Relaxed surfaces of Ba4Zr4Al14Te (P4/mmm)

Miller indices refer to the conventional cell with roughly a = 4.0 Å, c = 34.2 Å. A slab's termination, or an adsorbate's site, needn't be the most stable one. Unless it was free, the lattice is the bulk crystal's, which may come from another functional.

A (001) slab (14 Al, 4 Ba, 1 Te and 4 Zr atoms, net moment 0.2 μB), relaxed in r2SCAN with the first 18 atoms held:
23
Lattice="4.01 0 0 0 4.01 0 0 0 47.3258" pbc="T T F"
Al 0 0 13.029
Zr 2.005 2.005 13.086
Al 2.005 0 15.286
Al 0 2.005 15.286
Al 2.005 2.005 17.409
Zr 0 0 17.578
Al 2.005 0 19.603
Al 0 2.005 19.603
Zr 0 0 21.629
Al 2.005 2.005 21.797
Al 2.005 0 23.921
Al 0 2.005 23.921
Zr 2.005 2.005 26.12
Al 0 0 26.178
Al 2.005 0 28.302
Al 0 2.005 28.302
Ba 0 0 31.307
Ba 2.005 2.005 35.223
Ba 0 0 7.956
Al 2.005 0 10.895
Al 0 2.005 10.895
Te 0 0 37.371
Ba 2.005 2.005 39.435

A (113) slab (56 Al, 16 Ba, 4 Te and 16 Zr atoms, net moment 2.1 μB), relaxed in r2SCAN with the first 39 atoms held:
92
Lattice="5.671 0 0 2.8355 36.4483 0 0 0 28.2332" pbc="T T F"
Zr 2.835 28.126 11.919
Al 5.671 28.07 11.906
Te 2.835 16.57 12.062
Al 4.253 34.794 12.062
Al 7.089 34.794 12.062
Zr 2.835 5.014 12.204
Al 5.671 5.069 12.217
Ba 5.671 18.613 12.552
Al 4.253 25.674 12.789
Al 7.089 25.674 12.789
Al 2.835 32.33 12.928
Zr 5.671 32.493 12.967
Al 1.418 2.544 13.069
Al 4.253 2.544 13.069
Ba 5.671 10.057 13.414
Ba 2.835 22.421 13.466
Al 4.253 29.934 13.811
Al 7.089 29.934 13.811
Zr 5.671 36.433 13.913
Al 5.671 0.148 13.952
Al 1.418 6.804 14.092
Al 4.253 6.804 14.092
Ba 2.835 13.865 14.328
Al 2.835 27.408 14.663
Zr 5.671 27.464 14.676
Te 5.671 15.908 14.819
Al 4.253 34.132 14.819
Al 7.089 34.132 14.819
Al 2.835 4.408 14.975
Zr 5.671 4.352 14.961
Ba 2.835 17.951 15.309
Al 4.253 25.012 15.546
Al 7.089 25.012 15.546
Al 5.671 31.668 15.685
Zr 2.835 31.832 15.725
Al 1.418 1.882 15.826
Al 4.253 1.882 15.826
Ba 2.835 9.395 16.172
Ba 5.671 21.759 16.223
Ba 5.67 10.518 6.809
Ba 2.835 14.502 7.476
Te 5.67 16.638 8.197
Al 1.359 7.977 8.722
Al 4.31 7.977 8.722
Al 2.835 30.775 8.728
Zr 5.671 31.302 8.878
Al 2.835 5.626 9.341
Ba 2.833 18.476 9.252
Zr 5.67 5.554 9.519
Al 4.339 28.698 9.47
Al 7.002 28.698 9.471
Ba 5.669 25.436 9.751
Al 5.671 33.826 10.028
Ba 2.834 10.754 10.192
Zr 2.835 33.127 10.267
Al 1.373 3.204 10.43
Al 4.297 3.204 10.43
Al 2.835 0.959 11.138
Ba 5.671 14.633 11.067
Zr 5.671 0.636 11.166
Al 4.204 30.682 11.218
Al 7.138 30.682 11.218
Al 1.445 7.404 11.333
Al 4.226 7.405 11.333
Al 4.252 29.319 16.483
Al 7.09 29.319 16.483
Zr 2.835 35.781 16.639
Al 5.671 35.92 16.652
Al 1.394 6.007 16.894
Al 4.277 6.007 16.894
Ba 5.671 13.292 17.358
Zr 2.835 26.839 17.398
Al 5.67 26.698 17.628
Al 4.239 33.49 17.611
Al 7.103 33.49 17.611
Zr 2.835 3.681 17.678
Al 5.671 3.55 17.834
Te 2.836 15.284 18.016
Al 4.191 24.304 18.085
Al 7.15 24.304 18.085
Ba 5.673 17.365 18.318
Al 1.45 1.179 18.452
Al 4.221 1.179 18.452
Zr 5.671 31.187 18.47
Al 2.835 31.124 18.864
Al 4.249 28.729 19.057
Al 7.093 28.729 19.057
Zr 5.671 35.224 19.315
Ba 2.832 21.326 19.364
Al 2.835 35.278 19.632
Al 4.241 32.99 20.334
Al 7.1 32.99 20.334

A (112) slab (56 Al, 16 Ba, 4 Te and 16 Zr atoms, net moment 0.2 μB), relaxed in r2SCAN with the first 36 atoms held:
92
Lattice="5.671 0 0 0 35.8926 0 0 0 27.3205" pbc="T T F"
Al 1.418 7.469 11.713
Al 4.253 7.469 11.713
Te 0 16.602 11.739
Al 1.418 25.736 11.764
Al 4.253 25.736 11.764
Zr 2.835 0.656 12.059
Al 0 0.823 12.085
Ba 2.835 18.677 12.071
Al 1.418 30.061 12.456
Al 4.253 30.061 12.456
Ba 0 22.544 12.689
Zr 0 5.091 12.768
Al 2.835 5.148 12.777
Al 1.418 34.325 13.139
Al 4.253 34.325 13.139
Al 0 27.609 13.5
Zr 2.835 27.665 13.509
Ba 2.835 10.212 13.588
Al 1.418 2.695 13.821
Al 4.253 2.695 13.821
Ba 0 14.079 14.206
Al 2.835 31.934 14.192
Zr 0 32.1 14.218
Al 1.418 7.021 14.513
Al 4.253 7.021 14.513
Te 2.835 16.154 14.538
Al 1.418 25.288 14.564
Al 4.253 25.288 14.564
Zr 0 0.208 14.859
Al 2.835 0.375 14.885
Ba 0 18.229 14.871
Al 1.418 29.613 15.256
Al 4.253 29.613 15.256
Ba 2.835 22.096 15.489
Zr 2.835 4.643 15.568
Al 0 4.7 15.577
Ba 2.835 10.405 7.161
Al 0 30.539 7.315
Ba 0 14.371 7.491
Zr 2.835 31.031 7.452
Te 2.835 16.615 8.036
Al 1.492 28.506 8.209
Al 4.179 28.506 8.209
Al 2.835 33.639 8.362
Zr 0 32.996 8.672
Ba 0 18.495 8.849
Ba 2.835 25.268 8.757
Al 1.488 7.825 9.066
Al 4.183 7.825 9.066
Zr 0 1.331 9.321
Al 2.835 1.785 9.292
Al 1.342 30.623 9.828
Al 4.329 30.623 9.828
Al 0 5.665 9.934
Zr 2.835 5.349 9.971
Al 1.386 34.916 10.227
Al 4.285 34.916 10.227
Ba 0 10.666 10.395
Al 2.835 28.182 10.642
Zr 0 28.012 10.694
Ba 2.835 14.571 10.91
Al 1.391 3.125 11.145
Al 4.28 3.125 11.145
Zr 2.835 32.613 11.323
Al 0 32.532 11.416
Al 1.408 33.878 15.99
Al 4.263 33.878 15.99
Zr 0 27.214 16.284
Al 1.399 2.272 16.519
Al 4.272 2.272 16.519
Al 2.835 27.104 16.518
Ba 0 9.522 16.977
Zr 2.835 31.618 17.004
Al 1.359 24.749 17.152
Al 4.312 24.749 17.152
Ba 2.835 13.724 17.258
Al 0 31.543 17.342
Al 1.496 6.44 17.383
Al 4.175 6.44 17.383
Zr 2.835 35.714 17.659
Te 0 15.747 17.768
Al 1.413 29.201 17.845
Al 4.258 29.201 17.845
Ba 2.835 17.859 17.886
Al 0 35.669 17.981
Zr 0 4.221 18.311
Al 2.835 4.224 18.54
Ba 0 21.897 18.667
Al 1.409 33.441 18.75
Al 4.262 33.441 18.75
Al 1.409 1.879 19.142
Al 4.262 1.879 19.142

A (113) slab (56 Al, 16 Ba, 4 Te and 16 Zr atoms, net moment 0.6 μB), relaxed in r2SCAN with the first 32 atoms held:
92
Lattice="5.671 0 0 2.8355 36.4483 0 0 0 26.8804" pbc="T T F"
Ba 5.671 14.526 11.571
Zr 2.835 28.126 11.919
Al 5.671 28.07 11.906
Te 2.835 16.57 12.062
Al 4.253 34.794 12.062
Al 7.089 34.794 12.062
Zr 2.835 5.014 12.204
Al 5.671 5.069 12.217
Ba 5.671 18.613 12.552
Al 4.253 25.674 12.789
Al 7.089 25.674 12.789
Al 2.835 32.33 12.928
Zr 5.671 32.493 12.967
Al 1.418 2.544 13.069
Al 4.253 2.544 13.069
Ba 5.671 10.057 13.414
Ba 2.835 22.421 13.466
Al 4.253 29.934 13.811
Al 7.089 29.934 13.811
Zr 5.671 36.433 13.913
Al 5.671 0.148 13.952
Al 1.418 6.804 14.092
Al 4.253 6.804 14.092
Ba 2.835 13.865 14.328
Al 2.835 27.408 14.663
Zr 5.671 27.464 14.676
Te 5.671 15.908 14.819
Al 4.253 34.132 14.819
Al 7.089 34.132 14.819
Al 2.835 4.408 14.975
Zr 5.671 4.352 14.961
Ba 2.835 17.951 15.309
Ba 5.672 10.94 7.313
Al 5.671 1.626 8.443
Zr 2.835 1.579 8.532
Ba 2.835 15.013 8.52
Al 4.25 31.254 8.568
Al 7.092 31.254 8.568
Al 1.344 8.01 8.746
Al 4.326 8.01 8.745
Te 5.67 17.122 8.85
Al 2.836 28.86 9.005
Al 4.279 35.595 9.116
Al 7.063 35.595 9.116
Zr 5.671 28.834 9.21
Zr 5.67 5.449 9.425
Al 2.835 5.719 9.371
Ba 2.835 19.136 9.537
Al 4.182 26.524 9.939
Al 7.16 26.523 9.939
Al 5.671 33.234 9.952
Ba 5.671 23.379 10.168
Zr 2.835 33.237 10.177
Al 1.413 3.131 10.448
Al 4.258 3.131 10.449
Ba 2.836 10.706 10.419
Al 4.269 30.583 11.145
Al 7.073 30.582 11.145
Zr 5.671 0.633 11.243
Al 2.835 0.765 11.199
Al 1.421 7.38 11.323
Al 4.25 7.381 11.323
Al 4.257 25.097 15.558
Al 7.086 25.098 15.557
Zr 2.836 31.845 15.638
Al 1.434 1.895 15.736
Al 4.237 1.895 15.736
Al 5.671 31.713 15.682
Al 4.249 29.346 16.432
Al 7.094 29.346 16.432
Ba 5.67 21.771 16.461
Ba 2.835 9.098 16.712
Zr 2.836 35.689 16.703
Al 1.347 5.954 16.942
Al 4.324 5.954 16.942
Al 5.671 35.692 16.928
Ba 5.671 13.342 17.343
Al 5.672 26.758 17.51
Zr 2.836 27.029 17.455
Zr 2.835 3.644 17.67
Al 4.279 33.331 17.765
Al 7.063 33.331 17.765
Al 5.671 3.618 17.875
Te 2.836 15.356 18.03
Al 4.181 24.468 18.136
Al 7.163 24.467 18.134
Al 1.415 1.224 18.313
Al 4.256 1.224 18.313
Zr 5.671 30.899 18.348
Ba 5.672 17.465 18.36
Al 2.836 30.852 18.437
Ba 2.835 21.538 19.567

A (112) slab (56 Al, 16 Ba, 4 Te and 16 Zr atoms, net moment 0.1 μB), relaxed in r2SCAN with the first 34 atoms held:
92
Lattice="5.671 0 0 0 35.8926 0 0 0 26.9995" pbc="T T F"
Ba 0 14.975 11.768
Al 2.835 32.83 11.753
Zr 0 32.996 11.78
Al 1.418 7.917 12.074
Al 4.253 7.917 12.074
Te 2.835 17.05 12.1
Al 1.418 26.184 12.125
Al 4.253 26.184 12.125
Zr 0 1.104 12.42
Al 2.835 1.271 12.446
Ba 0 19.125 12.432
Al 1.418 30.509 12.818
Al 4.253 30.509 12.818
Zr 2.835 5.539 13.13
Al 0 5.596 13.139
Ba 2.835 22.992 13.051
Al 1.418 34.773 13.5
Al 4.253 34.773 13.5
Ba 0 10.66 13.949
Zr 0 28.113 13.87
Al 2.835 28.057 13.861
Al 1.418 3.143 14.182
Al 4.253 3.143 14.182
Ba 2.835 14.527 14.568
Al 0 32.382 14.553
Zr 2.835 32.548 14.58
Al 1.418 7.469 14.874
Al 4.253 7.469 14.874
Te 0 16.602 14.9
Al 1.418 25.736 14.925
Al 4.253 25.736 14.925
Zr 2.835 0.656 15.22
Al 0 0.823 15.246
Ba 2.835 18.677 15.232
Ba 0.003 11.231 7.852
Al 2.835 28.695 8.168
Zr 0 29.146 8.36
Al 0 32.122 8.384
Ba 2.835 15.325 8.7
Al 0 34.672 8.654
Al 1.441 3.973 8.828
Al 4.231 3.972 8.828
Te 0 17.421 8.861
Zr 2.835 33.383 9.046
Ba 2.836 19.458 9.399
Al 1.4 26.745 9.37
Al 4.271 26.746 9.369
Al 1.359 8.449 9.479
Al 4.314 8.448 9.477
Zr 2.836 1.523 9.616
Al 0 1.727 9.566
Ba 5.666 23.605 9.766
Al 2.836 6.108 10.12
Al 1.479 30.917 10.153
Al 4.192 30.916 10.153
Zr 0 5.949 10.346
Al 1.486 35.215 10.754
Al 4.186 35.215 10.753
Ba 2.839 11.234 10.967
Al 0 28.552 11.103
Zr 2.835 28.56 11.152
Al 1.426 3.555 11.461
Al 4.245 3.555 11.461
Al 1.41 30.097 15.539
Al 4.261 30.098 15.539
Zr 0 5.093 15.848
Al 2.835 5.1 15.896
Ba 0.004 22.419 16.032
Al 1.35 34.33 16.246
Al 4.321 34.33 16.246
Zr 2.836 27.704 16.654
Al 1.357 2.736 16.847
Al 4.314 2.736 16.847
Al 0 27.545 16.879
Ba 2.831 10.048 17.234
Al 2.836 31.925 17.434
Zr 0 32.13 17.384
Al 1.479 25.205 17.522
Al 4.194 25.204 17.521
Al 1.436 6.906 17.63
Al 4.236 6.907 17.63
Ba 0 14.194 17.601
Zr 0 0.27 17.954
Te 2.835 16.232 18.138
Al 1.395 29.68 18.172
Al 4.277 29.68 18.172
Ba -0.001 18.328 18.299
Al 2.836 34.873 18.346
Al 2.835 1.53 18.616
Zr 2.835 4.507 18.64
Al 0 4.957 18.832
Ba 2.838 22.422 19.147

A (103) slab (42 Al, 12 Ba, 3 Te and 12 Zr atoms, net moment 1 μB), relaxed in r2SCAN with the first 34 atoms held:
69
Lattice="4.01 0 0 0 37.4278 0 0 0 29.4765" pbc="T T F"
Al 0 37.005 12.083
Zr 2.005 25.457 12.398
Ba 0 7.216 12.559
Ba 0 19.901 12.63
Al 2.005 32.272 12.594
Zr 2.005 1.66 12.79
Al 0 27.539 13.105
Zr 0 34.19 13.245
Ba 2.005 15.548 13.27
Al 0 3.726 13.492
Al 2.005 22.747 13.596
Al 2.005 29.55 13.788
Al 2.005 36.361 13.982
Al 0 24.758 14.278
Te 0 12.914 14.493
Al 0 31.628 14.493
Al 0 1.07 14.708
Al 2.005 26.895 15.004
Al 2.005 33.706 15.198
Al 2.005 3.081 15.39
Al 0 22.102 15.494
Ba 2.005 10.279 15.716
Zr 0 29.065 15.741
Al 0 35.716 15.881
Zr 2.005 24.168 16.195
Ba 0 5.927 16.356
Ba 0 18.612 16.427
Al 2.005 30.983 16.392
Zr 2.005 0.371 16.588
Al 0 26.251 16.902
Zr 0 32.902 17.043
Ba 2.005 14.259 17.067
Al 0 2.437 17.289
Al 2.005 21.458 17.393
Al 0 25.124 8.048
Zr 2.005 27.035 8.626
Ba 0 21.53 8.661
Ba 2.005 17.036 9.383
Al 0 28.989 9.455
Al 2.005 24.283 9.721
Al 2.005 30.893 9.982
Te 0 14.49 10.487
Al 0 26.264 10.529
Al 0 32.949 10.557
Al 0 2.841 11.02
Al 2.005 28.269 11.273
Al 2.005 35.145 11.445
Al 0 23.419 11.638
Al 2.005 4.463 11.746
Ba 2.005 11.981 11.679
Zr 0 30.393 12.018
Al 2.005 28.266 17.609
Al 2.005 35.054 17.783
Al 0 23.863 18.209
Al 0 30.302 18.331
Te 0 11.552 18.354
Al 0 37.111 18.494
Al 2.005 25.678 18.783
Al 2.005 32.301 18.951
Al 2.005 1.726 19.164
Zr 0 27.711 19.502
Ba 2.005 9.059 19.564
Al 0 34.415 19.637
Al 2.005 29.656 20.244
Ba 0 4.482 20.266
Zr 2.005 36.534 20.445
Zr 0 31.648 20.812
Al 0 1.038 20.894
Al 2.005 33.681 21.279

A (103) slab (70 Al, 20 Ba, 5 Te and 20 Zr atoms, net moment 0.6 μB), relaxed in r2SCAN with the first 34 atoms held:
115
Lattice="4.01 0 0 0 37.4278 0 0 0 37.0709" pbc="T T F"
Al 0 35.716 15.881
Zr 2.005 24.168 16.195
Ba 0 5.927 16.356
Ba 0 18.612 16.427
Al 2.005 30.983 16.392
Zr 2.005 0.371 16.588
Al 0 26.251 16.902
Zr 0 32.902 17.043
Ba 2.005 14.259 17.067
Al 0 2.437 17.289
Al 2.005 21.458 17.393
Al 2.005 28.261 17.585
Al 2.005 35.072 17.779
Al 0 23.469 18.076
Te 0 11.625 18.29
Al 0 30.339 18.29
Al 0 37.209 18.505
Al 2.005 25.606 18.801
Al 2.005 32.417 18.995
Al 2.005 1.792 19.187
Al 0 20.813 19.292
Ba 2.005 8.991 19.513
Zr 0 27.776 19.538
Al 0 34.427 19.678
Zr 2.005 22.879 19.993
Ba 0 4.638 20.153
Ba 0 17.323 20.224
Al 2.005 29.694 20.189
Zr 2.005 36.51 20.385
Al 0 24.962 20.7
Zr 0 31.613 20.84
Ba 2.005 12.971 20.864
Al 0 1.148 21.086
Al 2.005 20.169 21.19
Al 0 25.22 8.077
Ba 0 21.688 8.509
Zr 2.005 27.13 8.661
Ba 2.005 17.204 9.162
Al 0 29.054 9.49
Al 2.005 24.374 9.745
Al 2.005 30.908 10.011
Te 0 14.673 10.296
Al 0 26.349 10.569
Al 0 32.986 10.571
Al 0 3.082 11.13
Al 2.005 28.318 11.326
Ba 2.005 12.101 11.442
Al 2.005 35.085 11.439
Al 0 23.522 11.579
Al 2.005 4.533 12.116
Ba 0 7.265 12.084
Zr 0 30.433 12.057
Al 0 36.876 12.164
Ba 0 20.071 12.413
Zr 2.005 25.527 12.435
Al 2.005 32.314 12.599
Zr 2.005 1.578 12.696
Ba 2.005 15.75 13.044
Al 0 27.589 13.181
Zr 0 34.158 13.284
Al 2.005 22.809 13.58
Al 0 3.63 13.704
Al 2.005 29.601 13.848
Al 2.005 36.296 14.005
Te 0 13.044 14.256
Al 0 24.775 14.285
Al 0 31.649 14.527
Al 0 0.998 14.659
Al 2.005 26.914 15.038
Al 2.005 33.703 15.218
Al 2.005 3.004 15.401
Ba 2.005 10.384 15.504
Al 0 22.115 15.463
Zr 0 29.073 15.77
Al 2.005 26.984 21.361
Al 2.005 33.779 21.555
Al 0 22.22 21.875
Al 0 29.06 22.065
Te 0 10.274 22.24
Al 0 35.924 22.281
Al 2.005 24.351 22.56
Al 2.005 31.142 22.766
Al 2.005 18.223 22.933
Al 2.005 0.512 22.964
Al 0 19.722 23.294
Zr 0 26.528 23.317
Al 0 33.134 23.439
Ba 2.005 7.586 23.497
Zr 2.005 21.628 23.795
Al 2.005 28.425 23.944
Ba 0 3.26 24.137
Zr 2.005 35.208 24.145
Ba 0 15.819 24.252
Al 0 23.819 24.365
Zr 0 30.321 24.586
Al 0 37.254 24.924
Ba 2.005 11.262 24.996
Al 2.005 25.797 25.184
Al 2.005 32.478 25.345
Al 0 21.681 25.919
Al 0 27.764 25.903
Al 0 34.51 26.05
Te 0 8.709 26.223
Al 2.005 23.245 26.36
Al 2.005 29.75 26.515
Al 2.005 36.552 26.726
Zr 0 25.167 27.045
Al 0 31.831 27.185
Ba 2.005 6.199 27.376
Al 2.005 27.116 27.814
Ba 0 1.823 28.031
Zr 2.005 33.947 28.011
Zr 0 29.096 28.385
Al 0 35.874 28.459
Al 2.005 31.129 28.85

A (112) slab (56 Al, 16 Ba, 4 Te and 16 Zr atoms, net moment 1.1 μB), relaxed in r2SCAN with the first 36 atoms held:
92
Lattice="5.671 0 0 0 35.8926 0 0 0 26.6383" pbc="T T F"
Al 1.418 3.591 11.382
Al 4.253 3.591 11.382
Ba 0 14.975 11.768
Al 2.835 32.83 11.753
Zr 0 32.996 11.78
Al 1.418 7.917 12.074
Al 4.253 7.917 12.074
Te 2.835 17.05 12.1
Al 1.418 26.184 12.125
Al 4.253 26.184 12.125
Zr 0 1.104 12.42
Al 2.835 1.271 12.446
Ba 0 19.125 12.432
Al 1.418 30.509 12.818
Al 4.253 30.509 12.818
Zr 2.835 5.539 13.13
Al 0 5.596 13.139
Ba 2.835 22.992 13.051
Al 1.418 34.773 13.5
Al 4.253 34.773 13.5
Ba 0 10.66 13.949
Zr 0 28.113 13.87
Al 2.835 28.057 13.861
Al 1.418 3.143 14.182
Al 4.253 3.143 14.182
Ba 2.835 14.527 14.568
Al 0 32.382 14.553
Zr 2.835 32.548 14.58
Al 1.418 7.469 14.874
Al 4.253 7.469 14.874
Te 0 16.602 14.9
Al 1.418 25.736 14.925
Al 4.253 25.736 14.925
Zr 2.835 0.656 15.22
Al 0 0.823 15.246
Ba 2.835 18.677 15.232
Al 2.835 30.805 7.722
Zr 0 31.23 7.74
Ba 0 11.346 7.881
Al 1.428 35.787 7.876
Al 4.243 35.787 7.876
Al 1.344 28.775 8.61
Al 4.327 28.775 8.61
Al 0 33.756 8.748
Al 1.418 4.075 8.797
Al 4.253 4.075 8.797
Ba 2.835 15.573 8.766
Te 0 17.744 8.887
Zr 2.835 33.37 8.985
Ba 0 25.442 9.136
Ba 2.835 19.777 9.334
Al 0 1.749 9.357
Al 1.358 8.538 9.509
Al 4.313 8.538 9.509
Zr 2.835 1.657 9.633
Al 2.835 6.157 10.123
Al 1.46 30.98 10.173
Al 4.211 30.98 10.173
Zr 0 6.031 10.356
Al 1.421 35.255 10.633
Al 4.25 35.255 10.633
Ba 2.835 11.33 10.949
Al 0 28.497 11.017
Zr 2.835 28.429 11.075
Al 1.414 30.079 15.528
Al 4.257 30.079 15.528
Zr 0 5.203 15.942
Al 2.835 5.077 15.995
Ba 0 22.362 16.071
Al 1.393 34.292 16.348
Al 4.278 34.292 16.348
Zr 2.835 27.677 16.64
Al 1.358 2.625 16.821
Al 4.313 2.625 16.821
Al 0 27.51 16.871
Zr 0 32.045 17.34
Al 2.835 31.889 17.414
Al 1.48 25.163 17.502
Al 4.191 25.163 17.502
Ba 0 14.059 17.655
Ba 2.835 8.035 17.885
Zr 0 0.26 17.966
Te 2.835 16.047 18.126
Al 1.402 29.639 18.158
Al 4.269 29.639 18.158
Al 2.835 35.495 18.24
Ba 0 18.218 18.259
Al 1.493 4.745 18.428
Al 4.178 4.745 18.428
Ba 2.835 22.376 19.15
Zr 2.835 2.204 19.197
Al 0 2.715 19.325
